Relaxed surfaces of AlNi2Cu (P-3m1)

Miller indices refer to the conventional cell with roughly a = 5.0 Å, c = 12.4 Å. A slab's termination, or an adsorbate's site, needn't be the most stable one. Unless it was free, the lattice is the bulk crystal's, which may come from another functional.

A (0001) slab (6 Al, 6 Cu and 12 Ni atoms, net moment 2 μB), relaxed in r2SCAN:
24
Lattice="5.0375 0 0 -2.5187 4.3626 0 0 0 24.39" pbc="T T F"
Cu 1.254 0.724 7.108
Cu 3.784 0.724 7.108
Al 0 2.908 7.1
Cu 2.519 2.915 7.108
Ni -1.251 2.186 9.136
Ni 1.251 2.186 9.136
Ni 0 4.353 9.136
Al 0 0 9.241
Al 2.519 1.454 11.15
Ni 0 1.466 11.196
Ni -1.249 3.629 11.196
Ni 1.249 3.629 11.196
Ni 1.27 0.733 13.194
Ni 3.767 0.733 13.194
Al 0 2.908 13.24
Ni 2.519 2.896 13.194
Al 0 0 15.149
Ni 2.519 0.01 15.254
Ni 1.268 2.176 15.254
Ni 3.769 2.176 15.254
Cu 0 1.448 17.282
Al 2.519 1.454 17.29
Cu -1.265 3.639 17.282
Cu 1.265 3.639 17.282

A (0001) slab with C added as an adsorbate (18 Al, 1 C, 18 Cu and 36 Ni atoms, net moment 6.3 μB), relaxed in r2SCAN with the first 36 atoms held:
73
Lattice="0 8.7251 0 -7.5562 4.3626 0 0 0 24.39" pbc="T T F"
Al -5.037 2.908 5.85
Al 0 2.908 5.85
Al -2.519 7.271 5.85
Cu -1.254 0.724 5.858
Cu -2.519 2.915 5.858
Cu -6.303 5.086 5.858
Cu -3.772 5.086 5.858
Cu -1.265 5.086 5.858
Cu -5.037 7.278 5.858
Cu 0 7.278 5.858
Cu -6.291 9.449 5.858
Cu -3.784 9.449 5.858
Ni -3.787 2.186 7.886
Ni -1.251 2.186 7.886
Ni -5.037 4.353 7.886
Ni 0 4.353 7.886
Ni -6.305 6.549 7.886
Ni -3.769 6.549 7.886
Ni -1.268 6.549 7.886
Ni -2.519 8.715 7.886
Ni -6.288 10.911 7.886
Al 0 0 7.991
Al -2.519 4.363 7.991
Al -5.037 8.725 7.991
Al -2.519 1.454 9.9
Ni 0 1.466 9.946
Ni -6.286 3.629 9.946
Ni -3.789 3.629 9.946
Ni -1.249 3.629 9.946
Al -5.037 5.817 9.9
Ni -2.519 5.829 9.946
Al 0 5.817 9.9
Ni -6.307 7.992 9.946
Ni -3.767 7.992 9.946
Ni -1.27 7.992 9.946
Ni -5.037 10.192 9.946
Ni -1.261 0.729 11.935
Ni -1.25 5.095 11.944
Ni -5.037 7.268 11.935
Ni -0.002 7.252 11.945
Ni -6.314 9.46 11.945
Ni -2.519 2.905 11.959
Al 0 2.911 11.973
Ni -6.274 5.094 11.951
Ni -3.781 5.092 11.959
Al -2.516 7.269 11.973
Ni -3.764 9.47 11.951
Al -5.044 11.63 12.009
Al -2.492 4.378 13.933
Al -5.039 8.756 13.881
Al -7.53 13.071 13.881
Ni -3.76 2.212 14.044
Ni -1.244 2.154 13.982
Ni -5.002 4.363 14.044
Ni -0.009 4.367 14.004
Ni -1.26 6.534 14.004
Ni -6.29 6.555 13.978
Ni -3.794 6.571 13.982
Ni -2.506 8.725 13.978
Ni -6.329 10.888 14.021
Cu -7.459 5.701 16.001
Al -5.052 5.843 15.983
Cu -6.227 8.031 16.006
Cu -1.196 8.042 16.006
Cu -3.83 8.14 16.001
Al -2.503 10.154 15.983
Cu -1.047 3.363 16.078
Cu -6.234 3.599 16.054
Al -0.093 5.763 16.136
Cu -2.648 6.136 16.078
Cu -5.037 10.252 16.054
Cu -3.53 3.779 16.197
C -1.817 4.768 16.889

A (0001) slab (18 Al, 18 Cu and 36 Ni atoms, net moment 6.1 μB), relaxed in r2SCAN with the first 36 atoms held:
72
Lattice="0 8.7251 0 -7.5562 4.3626 0 0 0 24.39" pbc="T T F"
Al -5.037 2.908 5.85
Al 0 2.908 5.85
Al -2.519 7.271 5.85
Cu -1.254 0.724 5.858
Cu -2.519 2.915 5.858
Cu -6.303 5.086 5.858
Cu -3.772 5.086 5.858
Cu -1.265 5.086 5.858
Cu -5.037 7.278 5.858
Cu 0 7.278 5.858
Cu -6.291 9.449 5.858
Cu -3.784 9.449 5.858
Ni -3.787 2.186 7.886
Ni -1.251 2.186 7.886
Ni -5.037 4.353 7.886
Ni 0 4.353 7.886
Ni -6.305 6.549 7.886
Ni -3.769 6.549 7.886
Ni -1.268 6.549 7.886
Ni -2.519 8.715 7.886
Ni -6.288 10.911 7.886
Al 0 0 7.991
Al -2.519 4.363 7.991
Al -5.037 8.725 7.991
Al -2.519 1.454 9.9
Ni 0 1.466 9.946
Ni -6.286 3.629 9.946
Ni -3.789 3.629 9.946
Ni -1.249 3.629 9.946
Al -5.037 5.817 9.9
Ni -2.519 5.829 9.946
Al 0 5.817 9.9
Ni -6.307 7.992 9.946
Ni -3.767 7.992 9.946
Ni -1.27 7.992 9.946
Ni -5.037 10.192 9.946
Ni -1.27 0.734 11.945
Ni -2.518 2.896 11.945
Ni -6.285 5.096 11.945
Ni -3.788 5.096 11.945
Ni -1.248 5.096 11.945
Ni -5.037 7.259 11.945
Ni 0.001 7.259 11.945
Ni -6.307 9.459 11.945
Ni -3.767 9.459 11.945
Al -5.037 2.909 11.991
Al 0 2.909 11.991
Al -2.518 7.271 11.991
Al 0.001 0 13.899
Al -2.518 4.363 13.899
Al -5.037 8.726 13.899
Ni -3.768 2.177 14.006
Ni -1.268 2.176 14.006
Ni -5.037 4.373 14.006
Ni -6.287 6.539 14.006
Ni -3.786 6.539 14.006
Ni -1.249 6.539 14.006
Ni -7.555 8.736 14.006
Ni -2.518 8.736 14.006
Ni -6.305 10.901 14.006
Al -2.517 1.455 16.044
Cu -6.3 3.639 16.034
Cu -3.771 3.639 16.034
Cu -1.264 3.64 16.034
Cu -7.555 5.812 16.034
Al -5.036 5.818 16.043
Cu -2.517 5.811 16.034
Cu -6.29 8.003 16.034
Cu -3.783 8.003 16.034
Cu -1.252 8.003 16.032
Al -7.555 10.18 16.044
Cu -5.036 10.173 16.034

A (0001) slab with CH3 added as an adsorbate (18 Al, 1 C, 18 Cu, 3 H and 36 Ni atoms, net moment 5.6 μB), relaxed in r2SCAN with the first 36 atoms held:
76
Lattice="0 8.7251 0 -7.5562 4.3626 0 0 0 24.39" pbc="T T F"
Al -5.037 2.908 5.85
Al 0 2.908 5.85
Al -2.519 7.271 5.85
Cu -1.254 0.724 5.858
Cu -2.519 2.915 5.858
Cu -6.303 5.086 5.858
Cu -3.772 5.086 5.858
Cu -1.265 5.086 5.858
Cu -5.037 7.278 5.858
Cu 0 7.278 5.858
Cu -6.291 9.449 5.858
Cu -3.784 9.449 5.858
Ni -3.787 2.186 7.886
Ni -1.251 2.186 7.886
Ni -5.037 4.353 7.886
Ni 0 4.353 7.886
Ni -6.305 6.549 7.886
Ni -3.769 6.549 7.886
Ni -1.268 6.549 7.886
Ni -2.519 8.715 7.886
Ni -6.288 10.911 7.886
Al 0 0 7.991
Al -2.519 4.363 7.991
Al -5.037 8.725 7.991
Al -2.519 1.454 9.9
Ni 0 1.466 9.946
Ni -6.286 3.629 9.946
Ni -3.789 3.629 9.946
Ni -1.249 3.629 9.946
Al -5.037 5.817 9.9
Ni -2.519 5.829 9.946
Al 0 5.817 9.9
Ni -6.307 7.992 9.946
Ni -3.767 7.992 9.946
Ni -1.27 7.992 9.946
Ni -5.037 10.192 9.946
Ni -1.269 0.741 11.949
Ni -2.518 2.895 11.944
Ni -6.28 5.091 11.95
Ni -3.789 5.096 11.944
Ni -1.248 5.096 11.944
Ni -5.03 7.256 11.95
Ni -0.007 7.256 11.95
Ni -6.313 9.454 11.95
Ni -3.768 9.466 11.95
Al -5.034 2.91 11.982
Al -0.003 2.91 11.982
Al -2.518 7.267 11.982
Al 0 0 13.893
Al -2.518 4.363 13.886
Al -5.037 8.725 13.893
Ni -3.768 2.189 14.02
Ni -1.269 2.189 14.019
Ni -5.025 4.367 14.02
Ni -0.012 4.367 14.02
Ni -6.296 6.544 13.984
Ni -3.776 6.531 14.019
Ni -1.261 6.531 14.02
Ni -2.518 8.725 13.983
Ni -6.296 10.906 13.983
Cu -0.014 1.447 16.034
Cu -6.295 3.651 16.034
Al -5.084 5.844 15.976
Cu -6.298 8.014 16.034
Cu -3.79 7.989 16.034
Cu -1.246 7.989 16.034
Al -2.518 10.124 15.975
Al -7.508 10.207 15.975
Cu -5.023 10.173 16.034
Cu -3.759 3.646 16.082
Cu -1.277 3.646 16.081
Cu -2.518 5.796 16.081
C -2.516 4.362 17.783
H -3.392 3.857 18.211
H -1.638 3.856 18.21
H -2.515 5.376 18.21
